Relaxed surfaces of InGaAl2O6 (C2/c)

Miller indices refer to the conventional cell with roughly a = 8.9 Å, b = 10.3 Å, c = 5.8 Å, beta = 115.2°. A slab's termination, or an adsorbate's site, needn't be the most stable one. Unless it was free, the lattice is the bulk crystal's, which may come from another functional.

A (100) slab (12 Al, 6 Ga, 6 In and 36 O atoms), relaxed in r2SCAN:
60
Lattice="5.7502 0 0 0 10.1376 0 0 0 24.4067" pbc="T T F"
O 0.7 4.678 6.779
O 3.576 5.46 6.779
O 5.299 0.685 7.135
Al 2.34 4.332 7.142
Al 5.215 5.806 7.142
O 2.423 9.453 7.135
O 2.806 2.62 7.241
O 5.682 7.517 7.241
In 1.457 1.02 8.026
In 4.332 9.118 8.026
Ga 4.332 1.959 8.052
Ga 1.457 8.179 8.052
O 0.096 2.621 8.916
O 2.971 7.517 8.916
O 2.172 4.664 8.985
O 5.047 5.473 8.985
O 3.341 0.843 9.231
O 0.466 9.295 9.231
Al 0.5 4.256 9.351
Al 3.375 5.881 9.351
Al 3.312 0.764 11.081
Al 0.437 9.374 11.081
O 0.498 4.348 11.163
O 3.373 5.79 11.163
O 1.571 0.58 11.281
O 3.791 2.534 11.339
O 0.916 7.604 11.339
O 4.446 9.557 11.281
Ga 5.31 3.028 12.203
In 2.435 3.978 12.203
In 5.31 6.16 12.203
Ga 2.435 7.11 12.203
O 3.298 0.58 13.126
O 1.079 2.534 13.068
O 3.954 7.604 13.068
O 0.423 9.557 13.126
O 4.372 4.348 13.244
O 1.497 5.79 13.244
Al 1.558 0.764 13.326
Al 4.433 9.374 13.326
Al 4.37 4.256 15.055
Al 1.495 5.881 15.055
O 1.528 0.843 15.175
O 4.403 9.295 15.175
O 2.698 4.664 15.422
O 5.573 5.473 15.422
O 4.774 2.621 15.491
O 1.898 7.517 15.491
In 3.413 1.02 16.381
Ga 0.537 1.959 16.355
Ga 3.412 8.179 16.355
In 0.538 9.118 16.381
O 2.063 2.62 17.165
O 4.938 7.517 17.165
O 5.321 0.685 17.272
Al 2.53 4.332 17.265
Al 5.405 5.806 17.265
O 2.446 9.453 17.272
O 4.169 4.678 17.627
O 1.294 5.46 17.627

A (13-1) slab (16 Al, 8 Ga, 8 In and 48 O atoms), relaxed in r2SCAN:
80
Lattice="8.1975 0 0 -2.0002 9.7818 0 0 0 24.8676" pbc="T T F"
O 6.928 4.743 7.118
O 2.722 1.572 7.2
O -0.553 7.872 7.167
O 3.862 5.917 7.313
O 6.731 1.703 7.573
Ga -0.622 3.189 7.836
Al 5.338 5.207 7.834
Al 6.101 8.131 8.007
In 0.512 9.51 8.025
O 4.353 8.565 8.081
In 0 6.09 8.334
Ga 3.799 2.355 8.407
Al 3.388 7.108 8.455
O 1.67 7.566 8.646
Al 6.312 0.472 8.732
O 4.912 3.798 8.81
O 0.728 3.956 8.793
O 6.069 6.547 8.786
O -1.64 9.644 8.752
O 4.548 0.707 9.048
O 2.896 2.644 10.055
O 3.615 6.58 10.169
O 0.322 9.405 10.33
O 6.819 0.699 10.397
Al 0.495 0.083 10.512
Al 1.186 3.28 10.491
O 0.124 6.401 10.519
Ga 1.297 7.785 10.554
In 4.092 4.356 10.807
In 3.858 0.926 11.143
O -0.569 3.712 11.084
O 0.737 1.686 11.201
Ga 4.824 7.315 11.363
Al 7.058 2.063 11.501
O 2.001 4.463 11.551
Al -0.798 5.358 11.595
O 5.647 5.622 11.57
O 6.159 8.568 11.634
O 5.257 2.568 11.659
O 2.511 8.602 11.661
O 7.085 1.421 13.207
O 3.437 1.456 13.234
O 4.339 7.456 13.208
O 3.95 4.401 13.298
Al 2.197 4.665 13.272
O -0.602 5.56 13.317
Al 2.539 7.96 13.367
Ga 4.773 2.709 13.504
O 0.662 8.337 13.667
In 5.738 9.097 13.724
O 1.968 6.311 13.783
In 5.505 5.667 14.06
Ga 0.102 2.239 14.314
O 1.275 3.622 14.349
Al 2.905 0.159 14.355
Al 0.213 6.744 14.377
O 1.077 0.619 14.538
O 2.778 9.325 14.471
O 5.981 3.443 14.699
O -1.497 7.379 14.813
O 5.049 9.316 15.819
O 3.039 0.379 16.116
O 3.527 3.476 16.082
O 0.671 6.068 16.075
O 4.685 6.225 16.057
Al 3.285 9.552 16.135
O -0.271 2.457 16.221
Al 6.208 2.916 16.413
In 1.399 3.934 16.534
Ga 5.798 7.668 16.461
In 0.887 0.514 16.843
O 5.243 1.458 16.787
Al 3.496 1.892 16.86
Al 4.259 4.816 17.033
Ga 2.021 6.834 17.032
O 2.866 8.321 17.295
O 5.735 4.106 17.555
O 1.952 2.151 17.7
O 2.668 5.281 17.749
O -1.323 8.451 17.667

A (13-1) slab (24 Al, 12 Ga, 12 In and 72 O atoms), relaxed in r2SCAN:
120
Lattice="8.1975 0 0 -2.0002 9.7818 0 0 0 30.6478" pbc="T T F"
O 6.89 4.778 7.129
O 2.74 1.639 7.236
O -0.547 7.93 7.206
O 3.831 5.92 7.368
O 6.659 1.75 7.613
Ga 7.535 3.222 7.843
Al 5.319 5.235 7.883
Al 6.087 8.173 8.023
In 0.51 9.573 8.034
O 4.331 8.579 8.109
In -0.004 6.115 8.325
Ga 3.823 2.398 8.458
Al 3.394 7.115 8.521
O 0.727 3.981 8.745
O 1.678 7.556 8.705
O -1.706 9.715 8.741
Al 6.308 0.486 8.766
O 6.063 6.591 8.798
O 4.918 3.846 8.896
O 4.537 0.727 9.082
O 2.888 2.681 10.093
O 3.731 6.572 10.224
O 0.277 9.459 10.281
O 6.792 0.696 10.448
Al 1.156 3.311 10.44
Al 0.466 0.136 10.505
O 0.014 6.463 10.487
Ga 1.195 7.828 10.563
In 4.031 4.411 10.881
O -0.644 3.713 10.987
In 3.819 0.937 11.165
O 0.722 1.735 11.183
Ga 4.957 7.304 11.385
Al 7.029 2.089 11.525
O 1.878 4.575 11.458
Al -0.728 5.331 11.61
O 5.22 2.555 11.71
O 2.399 8.619 11.676
O 6.228 8.607 11.651
O 5.729 5.63 11.833
O 7.206 1.455 13.226
O 3.697 4.433 13.167
Al 1.857 4.836 13.217
O -0.019 5.44 13.191
O 4.323 7.547 13.164
O 3.334 1.443 13.26
Al 2.543 8.031 13.389
Ga 4.563 2.787 13.473
In 5.724 9.143 13.721
O 0.679 8.397 13.769
O 2.111 6.412 13.987
In 5.124 5.686 14.103
Ga 0.243 2.237 14.322
Al 0.233 6.774 14.348
Al 2.928 0.204 14.491
O 1.444 3.595 14.456
O 2.898 9.387 14.451
O 5.784 3.592 14.588
O 6.626 7.228 14.569
O 1.092 0.586 14.737
O 5.105 9.195 15.911
O -0.428 2.554 16.078
O 0.413 6.19 16.06
O 3.3 0.395 16.197
O 4.753 6.187 16.192
Al 3.27 9.577 16.157
Al 5.964 3.008 16.3
Ga 5.955 7.544 16.325
In 1.073 4.096 16.544
O 4.086 3.369 16.661
In 0.473 0.639 16.926
O 5.519 1.385 16.878
Ga 1.634 6.995 17.175
Al 3.654 1.751 17.259
Al 4.34 4.946 17.431
O -1.009 8.327 17.422
O 2.863 8.339 17.388
O 1.875 2.235 17.484
O 6.216 4.342 17.457
O 2.501 5.349 17.481
O 0.468 4.152 18.815
O 0.978 7.227 18.938
O -0.031 1.175 18.997
O 3.798 1.163 18.972
Al 6.925 4.45 19.038
Al -0.831 7.693 19.123
O 4.319 5.206 19.19
Ga 1.241 2.478 19.263
O 5.476 8.047 19.464
In 2.378 8.845 19.482
O 6.841 6.068 19.661
In 2.166 5.371 19.766
Ga 5.003 1.954 20.084
Al 5.731 9.646 20.143
O 6.183 3.318 20.161
Al 5.041 6.471 20.208
O -0.594 9.086 20.2
O 5.92 0.323 20.366
O 2.466 3.21 20.423
O 3.309 7.101 20.555
O 1.66 9.055 21.566
O 1.279 5.936 21.752
O 7.904 0.066 21.906
O 4.519 2.226 21.943
O 0.134 3.191 21.85
O 5.47 5.801 21.903
Al -0.111 9.296 21.882
Al 2.803 2.667 22.127
Ga 2.375 7.384 22.19
In 6.201 3.666 22.322
O 1.866 1.203 22.539
In 5.687 0.209 22.614
Al 0.11 1.609 22.625
Al 0.879 4.547 22.765
Ga -1.338 6.559 22.805
O -0.461 8.032 23.035
O 2.366 3.861 23.279
O 6.744 1.852 23.442
O 3.458 8.143 23.412
O -0.693 5.004 23.519

A (021) slab (12 Al, 6 Ga, 6 In and 36 O atoms), relaxed in r2SCAN:
60
Lattice="7.5162 0 0 -2.2707 8.4953 0 0 0 25.8718" pbc="T T F"
O 1.725 0.282 7.169
In 5.305 7.856 7.77
O 4.794 3.298 7.98
O 5.824 0.317 8.367
O 4.144 6.239 8.419
Ga 2.543 0.353 8.803
Al 5.185 1.901 8.882
Al 4.849 4.698 8.967
O -0.934 5.041 9.235
O 1.236 7.17 9.212
Ga 3.022 7.341 9.503
O 3.749 1.337 9.735
O -1.178 7.922 9.676
Al 0.061 3.613 9.902
O 1.298 2.336 9.967
O 6.328 2.381 10.119
Al -0.086 6.388 10.146
O 4.169 4.395 10.608
O 0.912 4.887 10.766
In 0.04 0.757 11.055
O 3.848 7.579 11.157
In 2.91 2.617 11.256
O -0.307 6.796 11.846
Ga 5.017 4.551 12.234
O 1.746 0.92 12.456
Al 0.671 5.198 12.491
O 4.238 0.267 12.613
O 6.841 1.983 12.733
O 4.25 2.948 12.884
Al 3.191 7.257 12.868
O 1.675 3.719 12.988
Al 0.463 7.906 13.004
O -0.916 4.685 13.139
O 1.687 6.401 13.259
Al 5.254 1.47 13.38
O 4.179 5.748 13.416
Ga 0.908 2.117 13.637
O 3.962 8.367 14.026
In 3.015 4.051 14.616
O -0.194 7.585 14.715
In 5.885 5.911 14.816
O 5.013 1.781 15.106
O 1.756 2.273 15.264
Al 6.011 0.28 15.726
O -0.403 4.287 15.753
O 4.627 4.332 15.904
Al 5.864 3.055 15.97
O 2.176 5.33 16.137
O 4.832 7.241 16.196
Ga 0.632 7.822 16.369
O 6.859 1.626 16.637
O 2.418 7.993 16.66
Al 1.076 1.97 16.905
Al 0.74 4.767 16.99
Ga 3.382 6.315 17.069
O 1.781 0.429 17.453
O 0.101 6.351 17.505
O 1.131 3.37 17.892
In -1.651 7.307 18.102
O 4.2 6.386 18.703

A (110) slab (8 Al, 4 Ga, 4 In and 24 O atoms), relaxed in r2SCAN:
40
Lattice="5.7502 0 0 1.8779 6.4419 0 0 0 26.1289" pbc="T T F"
O 4.185 4.125 7.018
O 4.392 1.068 7.635
In 4.97 5.816 7.65
Al 4.194 2.798 8.13
O 6.781 5.042 8.399
Ga 5.522 0.224 8.992
O 1.642 0.242 9.06
O 2.748 2.734 9.12
O 5.481 2.939 9.365
Al 1.34 3.699 9.575
Al 2.496 1.267 10.301
O 4.334 0.915 10.426
O 1.801 5.005 10.782
O 1.375 2.395 11.109
Al 5.358 2.299 11.178
O 2.329 0.078 11.814
Ga 3.296 4.844 11.806
O 4.818 3.874 11.891
In 6.178 5.685 12.329
O 5.295 1.277 12.744
O 2.333 5.165 13.385
In 1.45 0.757 13.8
O 2.81 2.568 14.238
Ga 4.332 1.598 14.323
O 5.299 6.364 14.315
O 6.253 4.047 15.02
Al 2.27 4.142 14.951
O 5.827 1.437 15.346
O 3.294 5.526 15.703
Al 5.132 5.175 15.828
Al 6.288 2.742 16.553
O 2.147 3.503 16.764
O 4.88 3.707 17.009
Ga 2.106 6.218 17.137
O 5.986 6.2 17.068
O 0.847 1.4 17.73
Al 3.434 3.644 17.999
In 2.658 0.626 18.479
O 3.236 5.374 18.494
O 3.443 2.317 19.11

A (11-2) slab (16 Al, 8 Ga, 8 In and 48 O atoms), relaxed in r2SCAN:
80
Lattice="6.71 0 0 3.2047 12.5571 0 0 0 24.5855" pbc="T T F"
O 5.885 7.33 6.771
O 8.339 9.699 7.217
O 2.002 0.148 7.406
O 3.643 3.201 7.371
Al 6.946 8.692 7.377
O 1.553 5.259 7.635
O 5.481 9.64 7.731
Al 2.924 1.695 7.796
Ga 4.456 7.777 7.782
In 6.637 0.78 8.125
Al 2.999 4.562 8.256
O 1.321 2.327 8.377
In 6.56 5.796 8.472
O 4.239 5.943 8.529
Ga 5.2 11.224 8.528
O 4.42 0.949 8.617
O 7.407 7.791 8.811
Al 9.025 9.815 8.807
O 3.301 11.34 8.939
O 3.479 8.487 9.131
O 2.654 3.97 9.968
Al 1.095 2.86 10.061
O 6.566 4.129 10.113
O 6.609 1.318 10.184
O 8.003 9.908 10.233
O 5.592 11.714 10.306
Ga 4.755 1.269 10.41
O 5.917 6.743 10.5
Al 7.134 8.179 10.494
In 3.771 6.982 10.625
In 3.658 12.09 11.213
O 5.955 9.183 11.344
Al 6.874 10.844 11.275
O 8.499 7.425 11.405
O 1.848 2.219 11.544
Ga 6.018 5.168 11.476
O 8.047 12.288 11.487
Al 3.16 3.636 11.669
O 4.5 2.424 11.823
O 4.164 5.18 11.857
O 4.141 7.842 12.729
O 3.806 10.597 12.762
Al 5.145 9.385 12.917
O 6.458 10.803 13.041
O 0.259 0.733 13.098
Ga 2.288 7.853 13.11
O 2.351 3.839 13.241
O 6.516 5.596 13.18
Al 1.432 2.177 13.31
In 4.647 0.932 13.373
In 4.535 6.04 13.96
Al 7.881 4.842 14.092
O 2.388 6.279 14.085
Ga 3.55 11.752 14.176
O 2.714 1.307 14.28
O 7.012 3.113 14.352
O 8.407 11.703 14.402
O 8.45 8.892 14.472
Al 7.211 10.161 14.524
O 5.651 9.051 14.618
O 4.826 4.534 15.454
O 5.005 1.681 15.647
Al 5.991 3.206 15.778
O 7.608 5.23 15.774
O 3.886 12.073 15.969
Ga 3.105 1.797 16.058
O 4.067 7.078 16.057
In 8.456 7.225 16.114
O 6.985 10.695 16.209
Al 5.307 8.459 16.33
In 8.378 12.241 16.461
Ga 3.849 5.244 16.803
Al 5.382 11.326 16.79
O 2.825 3.381 16.855
O 6.752 7.763 16.95
O 3.098 0.316 17.179
Al 1.359 4.33 17.209
O 4.663 9.82 17.215
O 6.677 3.322 17.369
O 2.421 5.692 17.815

A (11-1) slab (12 Al, 6 Ga, 6 In and 36 O atoms), relaxed in r2SCAN:
60
Lattice="6.71 0 0 -2.5572 7.0677 0 0 0 28.719" pbc="T T F"
O 2.309 1.855 7.894
O -0.914 6.127 7.9
O 4.598 0.565 8.284
In 3.691 6.326 8.349
Al 2.802 0.34 8.479
O -0.261 3.419 8.75
Al 1.48 2.992 8.822
O 2.519 4.56 8.773
Ga 5.349 1.888 9.448
O 0.236 0.973 9.504
Ga -0.605 5.049 9.457
O 4.477 5.461 10.224
O 0.311 6.518 10.18
Al 3.223 4.161 10.426
O 1.858 2.898 10.547
O 4.517 2.962 10.655
In 0.327 0.149 11.421
O 4.961 0.498 11.41
Al 1.275 6.207 11.754
O 2.52 4.927 11.866
Al 1.332 3.387 12.154
O 0.096 4.706 12.205
O 0.186 2.023 12.576
In 4.637 2.169 12.662
O 2.64 2.784 13.284
O -1.876 6.576 13.397
O 0.764 6.809 13.372
Al -0.576 5.388 13.725
O 5.024 3.923 14.081
Ga 0.305 1.087 14.24
Ga 3.186 4.049 14.479
O 5.178 1.214 14.638
Al 1.51 6.816 14.994
O 0.17 5.395 15.347
O 2.81 5.628 15.322
O 0.852 2.352 15.435
In 5.565 2.967 16.057
O 3.306 3.113 16.143
O 3.395 0.431 16.514
Al 2.159 1.75 16.565
O 0.972 0.21 16.853
Al -0.341 5.997 16.965
O -1.469 4.639 17.309
In 3.165 4.987 17.298
O 5.685 2.175 18.064
O 1.634 2.239 18.172
Al 0.269 0.975 18.293
O 0.623 5.686 18.539
O 3.167 6.743 18.495
O 3.255 4.163 19.215
Ga 4.096 0.087 19.262
Ga 4.853 3.249 19.271
O 0.972 0.576 19.945
Al 2.011 2.144 19.897
O 3.752 1.718 19.969
Al 0.69 4.796 20.24
O -1.106 4.571 20.435
In 3.954 5.878 20.37
O 1.183 3.281 20.825
O 1.848 6.077 20.819

A (22-1) slab (16 Al, 8 Ga, 8 In and 48 O atoms), relaxed in r2SCAN with the first 32 atoms held:
80
Lattice="6.71 0 0 2.5435 10.8042 0 0 0 26.3107" pbc="T T F"
O 5.18 3.366 10.715
Al 6.483 8.711 10.72
O 7.525 4.624 11.141
Al 1.963 0.433 11.34
In 5.494 5.439 11.422
O 3.26 5.879 11.382
O 5.333 7.623 11.732
In 3.099 8.063 11.692
Al 4.086 2.265 11.774
O 7.778 8.878 11.973
Al 2.109 4.791 12.394
O 3.412 10.136 12.399
O 2.749 1.158 12.747
O 5.417 1.48 12.714
O 3.366 3.585 12.692
Ga 8.282 10.484 12.688
O 1.073 3.613 13.619
O 5.732 5.719 13.597
O 1.691 6.04 13.563
Ga 5.411 7.519 13.623
Al 2.33 2.408 13.917
O 3.571 7.867 13.911
O 5.916 9.125 14.338
Al 7.064 4.934 14.537
In 3.884 9.939 14.618
O 8.361 10.38 14.579
O 1.18 1.319 14.929
In 5.656 1.76 14.889
Al 2.477 6.765 14.97
O 3.625 2.574 15.169
O 5.97 3.832 15.596
Al 7.21 9.292 15.59
O 5.328 7.712 7.195
O 6.353 4.89 7.286
O 2.582 9.445 7.449
Ga 4.377 9.091 7.704
O 2.249 0.062 8.032
Al 1.265 4.451 7.966
O 4.885 1.538 8.114
O 1.514 6.214 8.203
Al 6.249 6.539 8.151
In 4.977 3.609 8.388
O 3.001 4.279 8.392
In 6.796 0.673 8.485
O 7.254 2.966 8.676
Al 8.352 8.609 8.721
Al 3.712 0.448 9.106
O 5.055 5.774 9.326
O 6.89 7.78 9.343
Ga 3.136 6.004 9.358
O 7.704 10.143 9.409
O 3.068 7.95 9.578
O 3.227 1.592 10.369
O 5.329 9.967 10.422
O 0.525 1.137 10.561
Ga 7.015 2.942 10.555
Ga 4.134 4.256 15.755
O 3.914 6.061 15.75
O 7.922 5.607 15.941
O 8.364 8.036 15.889
O 3.915 10.053 16.733
O 5.989 7.86 16.902
Ga 1.304 1.194 16.953
O 6.095 1.425 16.985
O 6.803 10.222 16.968
Al 7.437 6.75 17.204
O 3.895 4.233 17.635
Al 5.341 9.394 17.59
In 4.354 6.526 17.826
O 1.439 2.92 17.919
In 6.172 3.59 17.923
O 2.926 0.984 18.108
Al 4.901 0.66 18.159
O 6.265 5.66 18.197
Al 3.174 2.747 18.345
O 2.19 7.137 18.279
Ga 2.606 8.912 18.607
O 4.401 8.557 18.862
O 4.797 2.309 19.025
O 8.365 10.29 19.116

A (10-1) slab (16 Al, 8 Ga, 8 In and 48 O atoms), relaxed in r2SCAN with the first 32 atoms held:
80
Lattice="8.1975 0 0 0 10.1376 0 0 0 25.4948" pbc="T T F"
O 7.77 0.738 11.131
O 3.671 4.33 11.131
Al 7.74 5.845 11.087
Al 3.641 9.362 11.087
O 5.66 2.514 11.215
O 1.561 2.555 11.215
O 3.936 7.624 11.491
O 8.035 7.583 11.491
Al 5.956 0.776 11.62
Al 1.857 4.293 11.62
O 5.925 5.807 11.575
O 1.826 9.399 11.575
O 4.048 0.576 12.149
O 8.146 4.492 12.149
In 1.049 1.053 12.747
In 5.148 4.016 12.747
Ga 5.148 7.077 12.747
Ga 1.049 8.129 12.747
O 6.248 0.576 13.346
O 2.15 4.492 13.346
Al 4.34 0.776 13.875
Al 0.242 4.293 13.875
O 4.371 5.807 13.92
O 0.272 9.399 13.92
O 2.261 7.583 14.004
O 6.36 7.624 14.004
O 4.636 2.514 14.28
O 0.537 2.555 14.28
O 2.526 0.738 14.364
O 6.625 4.33 14.364
Al 2.556 5.845 14.408
Al 6.655 9.362 14.408
O 0.136 5.431 7.514
O 4.751 0.424 7.652
In 6.569 1.463 8.15
Ga 7.303 6.961 8.183
O 5.583 7.5 8.341
Al 3.152 0.507 8.416
O 0.025 2.793 8.428
O 5.722 3.376 8.441
Al 7.301 4.266 8.431
O 7.047 9.665 8.395
O 3.241 5.777 8.459
O 1.402 0.471 8.623
Al 1.569 6.029 8.672
O 0.729 7.625 8.684
Al 5.31 9.191 8.783
O 3.188 2.183 9.035
O 3.478 9.159 9.29
Ga 1.307 2.078 9.525
O 6.857 5.579 9.485
Ga 4.47 3.118 9.921
In 4.559 6.254 9.901
In 0.311 9.27 9.968
O 1.202 5.375 10.279
O 5.498 9.614 10.514
O 0.7 5.593 14.981
O 4.995 9.832 15.216
In 5.886 5.936 15.527
Ga 1.727 1.951 15.574
In 1.638 8.952 15.594
Ga 4.89 2.991 15.97
O 7.538 9.627 16.01
O 2.719 6.047 16.205
O 3.01 2.886 16.459
Al 0.887 6.015 16.712
O 5.468 7.582 16.811
Al 4.628 9.177 16.823
O 4.795 4.598 16.872
O 2.957 9.429 17.036
Al 7.094 0.803 17.064
O 0.476 1.693 17.054
O 6.172 2.276 17.067
Al 3.046 4.562 17.079
O 7.348 5.541 17.099
O 0.614 7.706 17.154
In 7.826 3.606 17.345
Ga 7.092 8.246 17.312
O 1.447 4.644 17.842
O 6.062 9.775 17.981
